Relaxed structures: P42/mnm GeO2(110) on P42/mnm TiO2(100)

3 cells of GeO2(110) on 4 of TiO2(100), with [001] along [001]; the film is strained by +2.9% and −1.7% in the plane and −0.7% along its normal. The learned potential PET-MAD placed the film on the substrate, for up to three pairs of terminations. DFT then relaxed up to 6 Å on each side of the interface, with the rest of the substrate held and the rest of the film rigid, and the same atoms of each slab alone.

The interface (36 Ge, 136 O and 32 Ti atoms), relaxed in r2SCAN+rVV10:
204
Lattice="2.9574 0 0 0 18.3499 0 0 0 50.4" pbc="T T F"
O 2.956 1.715 6.584
O 2.956 6.302 6.584
O 2.956 10.89 6.584
O 2.956 15.477 6.584
Ti 1.475 2.211 7.559
Ti 1.475 6.798 7.559
Ti 1.475 11.386 7.559
Ti 1.475 15.973 7.559
O 0.003 3.413 8.341
O 0.003 8 8.341
O 0.003 12.588 8.341
O 0.003 17.175 8.341
O 1.48 1.005 8.927
O 1.48 5.592 8.927
O 1.48 10.18 8.927
O 1.48 14.767 8.927
Ti 2.948 4.555 9.801
Ti 2.948 9.142 9.801
Ti 2.948 13.73 9.801
Ti 2.948 18.317 9.801
O 1.478 3.74 10.696
O 1.478 8.327 10.696
O 1.478 12.915 10.696
O 1.478 17.502 10.696
O 0.001 1.45 11.21
O 0.001 6.037 11.21
O 0.001 10.625 11.21
O 0.001 15.212 11.21
Ti 1.479 2.294 12.114
Ti 1.479 6.881 12.114
Ti 1.479 11.469 12.114
Ti 1.479 16.056 12.114
O 0 3.192 13.012
O 0 7.779 13.012
O 0 12.367 13.012
O 0 16.954 13.012
O 1.479 0.898 13.51
O 1.479 5.485 13.51
O 1.479 10.073 13.51
O 1.479 14.66 13.51
Ti 0 0 14.408
Ti 0 4.588 14.408
Ti 0 9.175 14.408
Ti 0 13.762 14.408
O 1.479 3.689 15.306
O 1.479 8.277 15.306
O 1.479 12.864 15.306
O 1.479 17.452 15.306
O 0 1.396 15.804
O 0 5.983 15.804
O 0 10.571 15.804
O 0 15.158 15.804
Ti 1.479 2.294 16.702
Ti 1.479 6.881 16.702
Ti 1.479 11.469 16.702
Ti 1.479 16.056 16.702
O 0 3.192 17.6
O 0 7.779 17.6
O 0 12.367 17.6
O 0 16.954 17.6
O 1.479 0.898 18.098
O 1.479 5.485 18.098
O 1.479 10.073 18.098
O 1.479 14.66 18.098
Ti 0 0 18.995
Ti 0 4.588 18.995
Ti 0 9.175 18.995
Ti 0 13.762 18.995
O 1.48 3.73 19.81
O 1.478 8.323 19.913
O 1.476 12.913 19.932
O 1.477 17.492 19.929
O 0.006 1.464 20.261
O 2.952 15.221 20.421
O 0.002 5.971 20.515
O 2.953 10.619 20.486
Ti 1.494 2.311 21.162
Ti 1.477 16.058 21.288
Ti 1.475 11.4 21.383
Ti 1.482 6.768 21.469
O 0.009 3.311 21.971
O 0.003 7.842 22.252
O 2.947 12.45 22.272
O 2.95 17.018 22.264
O 1.476 1.034 22.479
O 1.458 14.84 22.732
O 1.481 5.562 22.926
O 1.478 10.23 22.863
Ti 2.955 0.07 23.439
Ti 2.932 13.75 23.541
Ti 0.029 4.238 23.594
Ti 0.008 9.06 23.683
O 1.498 3.302 24.131
O 1.484 8.311 24.504
O 1.477 18.275 24.546
O 1.446 13.318 24.612
O 0.031 10.312 25.807
O 0.028 4.426 25.861
O 0.043 16.376 25.905
O 1.514 2.35 26.918
Ge 1.508 4.283 26.944
Ge 1.511 10.364 26.922
O 1.51 6.205 26.98
Ge 1.522 16.442 26.956
O 1.517 0.025 27.14
O 1.512 8.49 27.138
O 1.52 12.232 27.054
O 1.521 14.528 27.095
Ge 0.044 13.391 27.237
Ge 0.038 1.177 27.253
Ge 0.033 7.341 27.26
O 0.034 4.232 28.267
O 0.039 10.367 28.267
O 0.049 16.468 28.32
O 0.037 1.236 29.042
O 0.036 7.281 29.047
O 0.039 13.403 29.037
Ge 0.038 10.365 30.14
O 1.517 3.049 30.194
Ge 0.038 4.244 30.159
O 1.517 5.44 30.198
O 1.516 9.154 30.191
O 1.517 11.554 30.212
O 1.52 15.273 30.223
Ge 0.041 16.475 30.16
O 1.52 17.69 30.218
Ge 1.516 1.185 30.262
Ge 1.515 7.303 30.259
Ge 1.517 13.418 30.253
O 0.037 1.192 31.412
O 0.037 7.309 31.412
O 0.037 13.425 31.412
O 0.037 4.247 32.091
O 0.037 10.364 32.091
O 0.037 16.481 32.091
O 1.516 0.002 33.294
Ge 0.037 1.191 33.296
O 1.515 2.379 33.298
Ge 1.516 4.249 33.296
O 1.516 6.119 33.294
Ge 0.037 7.308 33.296
O 1.515 8.496 33.298
Ge 1.516 10.366 33.296
O 1.516 12.236 33.294
Ge 0.037 13.424 33.296
O 1.515 14.613 33.298
Ge 1.516 16.483 33.296
O 0.037 4.25 34.5
O 0.037 10.367 34.5
O 0.037 16.484 34.5
O 0.037 1.189 35.18
O 0.037 7.306 35.18
O 0.037 13.422 35.18
Ge 1.516 1.191 36.384
O 1.516 3.061 36.382
Ge 0.037 4.249 36.384
O 1.515 5.438 36.386
Ge 1.516 7.308 36.384
O 1.516 9.177 36.382
Ge 0.037 10.366 36.384
O 1.515 11.554 36.386
Ge 1.516 13.424 36.384
O 1.516 15.294 36.382
Ge 0.037 16.483 36.384
O 1.515 17.671 36.386
O 0.037 1.192 37.589
O 0.037 7.309 37.589
O 0.037 13.425 37.589
O 0.037 4.247 38.268
O 0.037 10.364 38.268
O 0.037 16.481 38.268
Ge 1.516 4.247 39.412
Ge 1.516 10.364 39.412
Ge 1.516 16.481 39.412
Ge 0.037 1.19 39.522
O 1.516 2.395 39.469
O 1.516 6.1 39.464
Ge 0.037 7.306 39.522
O 1.516 8.512 39.469
O 1.516 12.216 39.464
Ge 0.037 13.423 39.522
O 1.516 14.629 39.469
O 1.516 18.333 39.464
O 0.036 4.249 40.648
O 0.036 10.365 40.648
O 0.036 16.482 40.648
O 0.038 1.186 41.376
O 0.038 7.302 41.376
O 0.038 13.419 41.376
Ge 0.034 4.247 42.431
Ge 0.034 10.364 42.431
Ge 0.034 16.48 42.431
O 1.514 3.109 42.722
O 1.513 5.383 42.729
O 1.514 9.226 42.722
O 1.513 11.499 42.729
O 1.514 15.342 42.722
O 1.513 17.616 42.729
Ge 1.511 1.188 42.757
Ge 1.511 7.305 42.757
Ge 1.511 13.421 42.757
O 0.032 1.191 43.806
O 0.032 7.308 43.806
O 0.032 13.425 43.806

The strained slab of P42/mnm GeO2(110) alone (36 Ge and 72 O atoms), relaxed in r2SCAN+rVV10:
108
Lattice="2.9574 0 0 0 18.3499 0 0 0 32" pbc="T T F"
O 0.025 4.228 7.032
O 0.027 10.335 7.032
O 0.031 16.458 7.032
O 1.51 0.023 8.133
O 1.511 2.308 8.134
Ge 1.503 4.229 8.074
O 1.507 6.145 8.132
O 1.506 8.424 8.131
Ge 1.506 10.341 8.075
O 1.512 12.258 8.135
O 1.511 14.538 8.136
Ge 1.509 16.457 8.075
Ge 0.032 1.164 8.409
Ge 0.028 7.283 8.411
Ge 0.033 13.396 8.412
O 0.024 4.231 9.464
O 0.027 10.342 9.464
O 0.032 16.464 9.465
O 0.032 1.164 10.191
O 0.03 7.284 10.193
O 0.03 13.398 10.195
Ge 0.032 4.229 11.313
Ge 0.032 10.343 11.313
Ge 0.03 16.46 11.313
Ge 1.51 1.167 11.428
O 1.51 3.022 11.374
O 1.512 5.432 11.379
Ge 1.509 7.284 11.428
O 1.511 9.137 11.372
O 1.51 11.548 11.381
Ge 1.509 13.4 11.429
O 1.51 15.253 11.382
O 1.509 17.665 11.37
O 0.03 1.168 12.572
O 0.03 7.285 12.572
O 0.03 13.401 12.572
O 0.03 4.223 13.252
O 0.03 10.34 13.252
O 0.03 16.457 13.252
Ge 0.03 1.167 14.456
O 1.509 2.355 14.458
Ge 1.509 4.225 14.456
O 1.51 6.095 14.454
Ge 0.03 7.283 14.456
O 1.509 8.472 14.458
Ge 1.509 10.342 14.456
O 1.51 12.212 14.454
Ge 0.03 13.4 14.456
O 1.509 14.588 14.458
Ge 1.509 16.458 14.456
O 1.51 18.328 14.454
O 0.03 4.226 15.661
O 0.03 10.343 15.661
O 0.03 16.46 15.661
O 0.03 1.165 16.34
O 0.03 7.282 16.34
O 0.03 13.398 16.34
Ge 1.509 1.167 17.544
O 1.51 3.037 17.542
Ge 0.03 4.225 17.545
O 1.509 5.413 17.547
Ge 1.509 7.283 17.544
O 1.51 9.153 17.542
Ge 0.03 10.342 17.545
O 1.509 11.53 17.547
Ge 1.509 13.4 17.544
O 1.51 15.27 17.542
Ge 0.03 16.458 17.545
O 1.509 17.647 17.547
O 0.03 1.168 18.749
O 0.03 7.285 18.749
O 0.03 13.401 18.749
O 0.03 4.223 19.429
O 0.03 10.34 19.429
O 0.03 16.457 19.429
O 1.509 2.371 20.629
Ge 1.509 4.223 20.572
O 1.509 6.076 20.624
O 1.509 8.488 20.629
Ge 1.509 10.34 20.572
O 1.509 12.192 20.624
O 1.509 14.604 20.629
Ge 1.509 16.456 20.572
O 1.509 18.309 20.624
Ge 0.03 1.165 20.683
Ge 0.03 7.282 20.683
Ge 0.03 13.399 20.683
O 0.029 4.224 21.808
O 0.029 10.341 21.808
O 0.029 16.458 21.808
O 0.031 1.161 22.537
O 0.031 7.278 22.537
O 0.031 13.395 22.537
Ge 0.028 4.223 23.591
Ge 0.028 10.339 23.591
Ge 0.028 16.456 23.591
Ge 1.505 1.164 23.918
O 1.508 3.085 23.883
O 1.506 5.358 23.89
Ge 1.505 7.28 23.918
O 1.508 9.202 23.883
O 1.506 11.475 23.89
Ge 1.505 13.397 23.918
O 1.508 15.318 23.883
O 1.506 17.592 23.89
O 0.026 1.167 24.966
O 0.026 7.284 24.966
O 0.026 13.4 24.966
